Relaxed crystal structures

Sn3SiO5 (P21), relaxed in r2SCAN:
{"group": "P2_1", "cell": {"a": 5.325, "b": 9.989, "c": 5.379, "beta": 92.9}, "sites": [["Sn", "2a", 0.0689, 0.002, -0.0058], ["Sn", "2a", -0.0049, 0.253, 0.5106], ["Sn", "2a", 0.4674, 0.5, 0.5606], ["Si", "2a", 0.4465, 0.2782, 0.064], ["O", "2a", 0.1625, 0.9291, 0.3603], ["O", "2a", 0.2648, 0.829, 0.8653], ["O", "2a", 0.3341, 0.3424, 0.8], ["O", "2a", 0.2766, 0.3353, 0.2895], ["O", "2a", 0.425, 0.1147, 0.0597]]}

Pb3SiO5 (P21), relaxed in r2SCAN:
{"group": "P2_1", "cell": {"a": 5.238, "b": 10.432, "c": 5.421, "beta": 92.99}, "sites": [["Pb", "2a", 0.0217, 0, -0.0131], ["Pb", "2a", 0.005, 0.2642, 0.5231], ["Pb", "2a", 0.4716, 0.5147, 0.5529], ["Si", "2a", 0.4717, 0.2756, 0.0548], ["O", "2a", 0.1193, 0.9631, 0.3978], ["O", "2a", 0.2224, 0.8094, 0.9069], ["O", "2a", 0.3404, 0.3516, 0.8142], ["O", "2a", 0.3335, 0.3308, 0.2998], ["O", "2a", 0.4258, 0.1214, 0.0317]]}

Tl3ReO5 (P21), relaxed in r2SCAN:
{"group": "P2_1", "cell": {"a": 4.209, "b": 13.472, "c": 7.015, "beta": 90.81}, "sites": [["Tl", "2a", -0.0159, 0, 0.0275], ["Tl", "2a", 0.0178, 0.2847, 0.6562], ["Tl", "2a", 0.5098, 0.5161, 0.4993], ["Re", "2a", 0.5878, 0.2568, 0.1578], ["O", "2a", -0.0088, 0.9535, 0.3393], ["O", "2a", 0.0029, 0.756, 0.8426], ["O", "2a", 0.4847, 0.3287, 0.9605], ["O", "2a", 0.4944, 0.3103, 0.3756], ["O", "2a", 0.4872, 0.1319, 0.1387]]}

Tl3O(BrO4) (P21), relaxed in r2SCAN:
{"group": "P2_1", "cell": {"a": 4.853, "b": 12.587, "c": 6.473, "beta": 91.63}, "sites": [["Tl", "2a", -0.029, 0, 0.0028], ["Tl", "2a", 0.011, 0.2737, 0.6239], ["Tl", "2a", 0.6183, 0.5291, 0.481], ["Br", "2a", 0.5684, 0.255, 0.1223], ["O", "2a", 0.0309, 0.95, 0.3348], ["O", "2a", 0.0974, 0.7541, 0.888], ["O", "2a", 0.4445, 0.326, 0.9313], ["O", "2a", 0.4805, 0.3069, 0.3413], ["O", "2a", 0.4576, 0.1331, 0.1058]]}

TiSn3O5 (Pmc21), relaxed in r2SCAN:
{"group": "Pmc2_1", "cell": {"a": 3.687, "b": 6.15, "c": 12.35}, "sites": [["Ti", "2a", 0, 0.1104, 0], ["Sn", "2a", 0, 0.4297, 0.2618], ["Sn", "2b", 0.5, 0.0755, 0.7787], ["Sn", "2b", 0.5, 0.3498, 0.529], ["O", "2a", 0, 0.1625, 0.5717], ["O", "2a", 0, 0.2183, 0.845], ["O", "2a", 0, 0.3318, 0.0912], ["O", "2b", 0.5, 0.0461, 0.9616], ["O", "2b", 0.5, 0.4023, 0.7043]]}

TiSn3O5 (Pmc21), relaxed in HSEsol:
{"group": "Pmc2_1", "cell": {"a": 3.648, "b": 6.065, "c": 12.157}, "sites": [["Ti", "2a", 0, 0.1077, 0], ["Sn", "2a", 0, 0.4279, 0.2639], ["Sn", "2b", 0.5, 0.0745, 0.7771], ["Sn", "2b", 0.5, 0.3548, 0.5284], ["O", "2a", 0, 0.166, 0.5721], ["O", "2a", 0, 0.2174, 0.8448], ["O", "2a", 0, 0.3302, 0.0915], ["O", "2b", 0.5, 0.0426, 0.9612], ["O", "2b", 0.5, 0.4048, 0.7052]]}

Sn3SiO5 (Cc), relaxed in r2SCAN:
{"group": "Ia", "cell": {"a": 5.408, "b": 5.456, "c": 20.785, "beta": 96.05}, "sites": [["Sn", "4a", 0.25, 0.7853, 0], ["Sn", "4a", 0.3032, 0.1983, 0.1305], ["Sn", "4a", 0.2117, 0.194, 0.8693], ["Si", "4a", 0.249, 0.8493, 0.2585], ["O", "4a", -0.002, -0.0144, 0.0623], ["O", "4a", 0.0008, 0.0087, 0.9355], ["O", "4a", 0.2197, 0.8465, 0.1795], ["O", "4a", 0.9804, 0.9562, 0.2764], ["O", "4a", 0.3179, 0.6148, 0.3046]]}

Pb3TiO5 (Pmc21), relaxed in r2SCAN:
{"group": "Pmc2_1", "cell": {"a": 3.794, "b": 6.293, "c": 12.637}, "sites": [["Ti", "2a", 0, 0.1129, 0], ["Pb", "2a", 0, 0.4369, 0.2639], ["Pb", "2b", 0.5, 0.0669, 0.7759], ["Pb", "2b", 0.5, 0.3505, 0.5285], ["O", "2a", 0, 0.1462, 0.5761], ["O", "2a", 0, 0.2155, 0.8495], ["O", "2a", 0, 0.3372, 0.0849], ["O", "2b", 0.5, 0.0556, 0.9677], ["O", "2b", 0.5, 0.4003, 0.7058]]}

Hg3WO5 (P3m1), relaxed in r2SCAN:
{"group": "P3m1", "cell": {"a": 6.368, "c": 4.326}, "sites": [["Hg", "3d", 0.1429, 0.8571, 0], ["W", "1c", "2/3", "1/3", 0.5425], ["O", "1b", "1/3", "2/3", 0.9519], ["O", "1c", "2/3", "1/3", 0.9551], ["O", "3d", 0.8252, 0.1748, 0.4533]]}

Hg3CrO5 (P3), relaxed in r2SCAN:
{"group": "P3", "cell": {"a": 6.14, "c": 4.747}, "sites": [["Hg", "3d", 0.2046, 0.9207, 0], ["Cr", "1c", "2/3", "1/3", 0.5547], ["O", "1b", "1/3", "2/3", 0.9432], ["O", "1c", "2/3", "1/3", 0.906], ["O", "3d", 0.8983, 0.2918, 0.4511]]}

Hg3WO5 (P3), relaxed in r2SCAN:
{"group": "P3", "cell": {"a": 6.337, "c": 4.394}, "sites": [["Hg", "3d", 0.1629, 0.877, 0], ["W", "1c", "2/3", "1/3", 0.5603], ["O", "1b", "1/3", "2/3", 0.9657], ["O", "1c", "2/3", "1/3", 0.9662], ["O", "3d", 0.9228, 0.2987, 0.4686]]}

Pb3SnO5 (Pmc21), relaxed in r2SCAN:
{"group": "Pmc2_1", "cell": {"a": 3.896, "b": 6.41, "c": 12.669}, "sites": [["Sn", "2a", 0, 0.1116, 0], ["Pb", "2a", 0, 0.4391, 0.2628], ["Pb", "2b", 0.5, 0.0702, 0.7702], ["Pb", "2b", 0.5, 0.3623, 0.5321], ["O", "2a", 0, 0.1539, 0.5836], ["O", "2a", 0, 0.2103, 0.8448], ["O", "2a", 0, 0.3681, 0.0848], ["O", "2b", 0.5, 0.0447, 0.9626], ["O", "2b", 0.5, 0.4018, 0.71]]}

Pb3GeO5 (Pmc21), relaxed in r2SCAN:
{"group": "Pmc2_1", "cell": {"a": 3.871, "b": 6.194, "c": 12.266}, "sites": [["Pb", "2a", 0, 0.0479, 0], ["Pb", "2a", 0, 0.3286, 0.2601], ["Pb", "2b", 0.5, 0.4455, 0.5259], ["Ge", "2b", 0.5, 0.1361, 0.7824], ["O", "2a", 0, 0.0953, 0.8069], ["O", "2a", 0, 0.3786, 0.0768], ["O", "2b", 0.5, 0.1169, 0.2108], ["O", "2b", 0.5, 0.1929, 0.93], ["O", "2b", 0.5, 0.3796, 0.7082]]}
